Relaxed point defects in Al2Sb3In (P63mc)

Each is one defect in a periodic cell, named by the atoms that it adds and removes. Nearby atoms may have rearranged, and its site needn't be the most stable one. Unless it was free, the lattice is the bulk crystal's, which may come from another functional.

One interstitial H atom (Al28HIn14Sb42, charge +1), loosely relaxed in r2SCAN+rVV10:
85
Lattice="8.8594 7.6725 0 11.0743 -3.8363 0 4.4297 0 -21.8274" pbc="T T T"
H 4.527 -0.084 -20.403
Sb 8.88 0.002 -19.18
Sb 13.275 0.004 -19.179
Sb 17.766 -0.002 -19.184
Sb 11.086 3.8 -19.18
Sb 15.493 3.8 -19.184
Sb 19.918 3.863 -19.184
Sb 4.442 -0.02 -18.646
In 11.088 -1.264 -18.071
In 15.524 -1.121 -18.056
In 8.876 2.55 -18.072
In 13.295 2.56 -18.067
In 17.728 2.564 -18.102
In 22.011 2.479 -18.05
In 15.658 6.304 -18.02
Sb 11.075 -1.282 -15.27
Sb 15.509 -1.268 -15.25
Sb 13.291 2.547 -15.267
Sb 8.866 2.552 -15.272
Sb 17.722 2.552 -15.289
Sb 11.06 6.379 -15.245
Sb 15.53 6.373 -15.223
Al 13.29 -2.549 -14.434
Al 6.658 1.286 -14.43
Al 11.079 1.283 -14.424
Al 15.515 1.299 -14.414
Al 8.847 5.114 -14.413
Al 13.293 5.111 -14.428
Al 17.746 5.102 -14.401
Sb 13.288 -2.556 -11.768
Sb 6.644 1.281 -11.765
Sb 11.071 1.282 -11.762
Sb 15.501 1.286 -11.754
Sb 8.85 5.114 -11.753
Sb 13.286 5.117 -11.763
Sb 17.727 5.111 -11.743
Al 4.431 0.013 -10.918
Al 8.86 0.012 -10.912
Al 13.287 0.011 -10.918
Al 17.714 0.009 -10.906
Al 11.072 3.849 -10.915
Al 19.942 3.843 -10.903
Al 15.505 3.851 -10.907
Sb 4.42 0.009 -8.254
Sb 13.279 0.005 -8.254
Sb 11.064 3.845 -8.253
Sb 8.849 0.009 -8.249
Sb 6.636 3.84 -8.245
Sb 15.5 3.844 -8.246
Sb 19.927 3.842 -8.242
In 8.85 -2.557 -7.196
In 13.278 -2.559 -7.197
In 6.629 1.273 -7.197
In 11.063 1.277 -7.204
In 15.489 1.274 -7.204
In 8.847 5.111 -7.196
In 13.279 5.112 -7.208
Sb 8.858 -2.554 -4.383
Sb 13.288 -2.551 -4.383
Sb 6.641 1.28 -4.387
Sb 11.07 1.291 -4.393
Sb 15.492 1.278 -4.392
Sb 8.854 5.118 -4.384
Sb 13.295 5.114 -4.398
Al 6.64 -1.284 -3.558
Al 11.069 -1.274 -3.569
Al 17.703 2.546 -3.571
Al 4.429 2.55 -3.555
Al 8.851 2.55 -3.558
Al 13.283 2.552 -3.554
Al 11.08 6.382 -3.582
Sb 6.647 -1.274 -0.884
Sb 11.08 -1.232 -0.881
Sb 17.685 2.537 -0.884
Sb 4.439 2.559 -0.881
Sb 8.864 2.555 -0.884
Sb 13.294 2.561 -0.879
Sb 11.122 6.369 -0.899
Al 19.939 3.828 -0.345
Al 4.443 0.003 -0.019
Al 8.842 -0.002 -0.017
Al 13.313 -0.001 -0.02
Al 6.654 3.809 -0.017
Al 11.071 3.809 -0.021
Al 15.49 3.845 -0.02

One interstitial H atom (Al28HIn14Sb42, charge -1), loosely relaxed in r2SCAN+rVV10:
85
Lattice="8.8594 7.6725 0 11.0743 -3.8363 0 4.4297 0 -21.8274" pbc="T T T"
Al 8.891 -0.016 -21.774
Al 13.278 0.013 -21.777
Al 17.749 -0.001 -21.768
Al 11.054 3.808 -21.773
Al 15.507 3.783 -21.777
Al 19.903 3.842 -21.767
Sb 4.442 -0.011 -19.507
Sb 8.853 -0.007 -19.109
Sb 13.308 -0.021 -19.112
Sb 17.706 -0.017 -19.105
Sb 11.09 3.846 -19.109
Sb 15.531 3.849 -19.111
Sb 19.967 3.807 -19.103
In 15.51 -1.429 -18.14
In 11.077 -1.281 -18.08
In 8.878 2.572 -18.074
In 13.316 2.555 -18.084
In 17.738 2.554 -18.06
In 11.226 6.468 -18.137
In 15.392 6.472 -18.139
Sb 11.081 -1.282 -15.26
Sb 15.504 -1.3 -15.306
Sb 8.86 2.553 -15.257
Sb 13.293 2.558 -15.264
Sb 11.095 6.397 -15.304
Sb 15.496 6.398 -15.304
Sb 17.722 2.553 -15.249
Al 13.301 -2.557 -14.424
Al 6.64 1.282 -14.427
Al 11.081 1.287 -14.421
Al 15.505 1.268 -14.44
Al 8.883 5.13 -14.44
Al 13.299 5.131 -14.425
Al 17.715 5.133 -14.438
Sb 6.641 1.283 -11.753
Sb 15.5 1.271 -11.762
Sb 8.865 5.126 -11.762
Sb 13.289 5.12 -11.752
Sb 17.715 5.126 -11.759
Sb 13.287 -2.556 -11.75
Sb 11.073 1.286 -11.748
Al 4.43 0.014 -10.883
Al 8.858 0.017 -10.887
Al 13.287 0.011 -10.889
Al 17.725 0.016 -10.897
Al 15.507 3.844 -10.902
Al 11.075 3.855 -10.887
Al 19.93 3.853 -10.885
Sb 4.416 -0.001 -8.218
Sb 8.849 0.006 -8.222
Sb 13.265 0.002 -8.225
Sb 6.635 3.845 -8.228
Sb 15.501 3.832 -8.236
Sb 19.915 3.844 -8.214
Sb 11.061 3.854 -8.222
In 6.627 1.277 -7.157
In 15.479 1.264 -7.159
In 13.289 5.098 -7.152
In 8.836 -2.559 -7.141
In 13.273 -2.562 -7.144
In 11.054 1.29 -7.147
In 8.841 5.112 -7.136
Sb 15.509 1.29 -4.356
Sb 13.274 5.104 -4.35
Sb 13.299 -2.556 -4.336
Sb 8.843 -2.548 -4.331
Sb 6.638 1.279 -4.342
Sb 11.072 1.265 -4.344
Sb 8.856 5.105 -4.327
Al 6.619 -1.293 -3.504
Al 11.072 -1.317 -3.472
Al 8.863 2.538 -3.502
Al 13.286 2.539 -3.505
Al 4.428 2.564 -3.504
Al 17.727 2.562 -3.473
Al 11.056 6.392 -3.477
H 19.935 3.834 -2.422
Sb 6.665 -1.278 -0.826
Sb 11.083 -1.173 -0.816
Sb 4.426 2.536 -0.826
Sb 13.298 2.544 -0.822
Sb 17.607 2.503 -0.821
Sb 8.842 2.567 -0.823
Al 19.933 3.817 -0.786
Sb 11.18 6.32 -0.822

One interstitial H atom (Al28HIn14Sb42, atomic moments summing to 0.4 μB), loosely relaxed in r2SCAN+rVV10:
85
Lattice="8.8594 7.6725 0 11.0743 -3.8363 0 4.4297 0 -21.8274" pbc="T T T"
H 4.455 -0.031 -20.492
Sb 8.874 -0.005 -19.185
Sb 13.295 0.004 -19.178
Sb 17.751 -0.005 -19.181
Sb 11.079 3.831 -19.182
Sb 15.503 3.819 -19.184
Sb 19.937 3.851 -19.185
Sb 4.44 -0.001 -18.46
In 11.093 -1.265 -18.098
In 8.877 2.552 -18.097
In 13.291 2.57 -18.096
In 17.734 2.566 -18.112
In 15.525 -1.132 -18.014
In 22.036 2.5 -18.01
In 15.636 6.326 -18.009
Sb 11.078 -1.29 -15.287
Sb 8.854 2.544 -15.285
Sb 17.718 2.546 -15.286
Sb 13.284 2.553 -15.283
Sb 15.504 -1.239 -15.217
Sb 11.032 6.359 -15.214
Sb 15.552 6.352 -15.212
Al 13.292 -2.557 -14.448
Al 6.645 1.274 -14.448
Al 11.073 1.278 -14.447
Al 15.502 1.317 -14.394
Al 8.83 5.098 -14.393
Al 13.292 5.117 -14.444
Al 17.759 5.09 -14.391
Sb 13.29 -2.553 -11.778
Sb 6.649 1.283 -11.777
Sb 11.071 1.285 -11.779
Sb 13.294 5.121 -11.774
Sb 15.505 1.305 -11.737
Sb 8.841 5.111 -11.735
Sb 17.747 5.113 -11.735
Al 4.435 0.018 -10.928
Al 8.864 0.017 -10.915
Al 13.288 0.016 -10.929
Al 17.71 0.005 -10.894
Al 19.954 3.844 -10.89
Al 11.078 3.853 -10.926
Al 15.515 3.867 -10.904
Sb 4.42 0.007 -8.263
Sb 8.846 0.012 -8.251
Sb 13.262 -0.003 -8.268
Sb 11.067 3.853 -8.264
Sb 6.628 3.836 -8.236
Sb 15.51 3.842 -8.248
Sb 19.929 3.838 -8.231
In 8.851 -2.552 -7.188
In 13.283 -2.562 -7.191
In 6.625 1.269 -7.189
In 11.058 1.29 -7.21
In 15.468 1.267 -7.216
In 8.846 5.103 -7.192
In 13.289 5.109 -7.215
Sb 8.865 -2.555 -4.381
Sb 13.291 -2.557 -4.383
Sb 6.642 1.278 -4.38
Sb 11.067 1.303 -4.407
Sb 15.482 1.271 -4.413
Sb 8.856 5.118 -4.384
Sb 13.31 5.107 -4.412
Al 11.076 -1.259 -3.575
Al 17.69 2.537 -3.584
Al 13.284 2.55 -3.55
Al 11.098 6.37 -3.585
Al 6.647 -1.289 -3.547
Al 4.427 2.55 -3.547
Al 8.852 2.553 -3.544
Sb 6.654 -1.283 -0.874
Sb 11.084 -1.243 -0.915
Sb 17.688 2.534 -0.925
Sb 4.438 2.551 -0.873
Sb 8.862 2.551 -0.87
Sb 13.297 2.552 -0.876
Sb 11.123 6.36 -0.929
Al 19.944 3.815 -0.29
Al 4.434 -0.017 -0.027
Al 8.865 -0.016 -0.022
Al 13.298 -0.014 -0.024
Al 6.648 3.825 -0.024
Al 11.077 3.816 -0.027
Al 15.508 3.825 -0.026
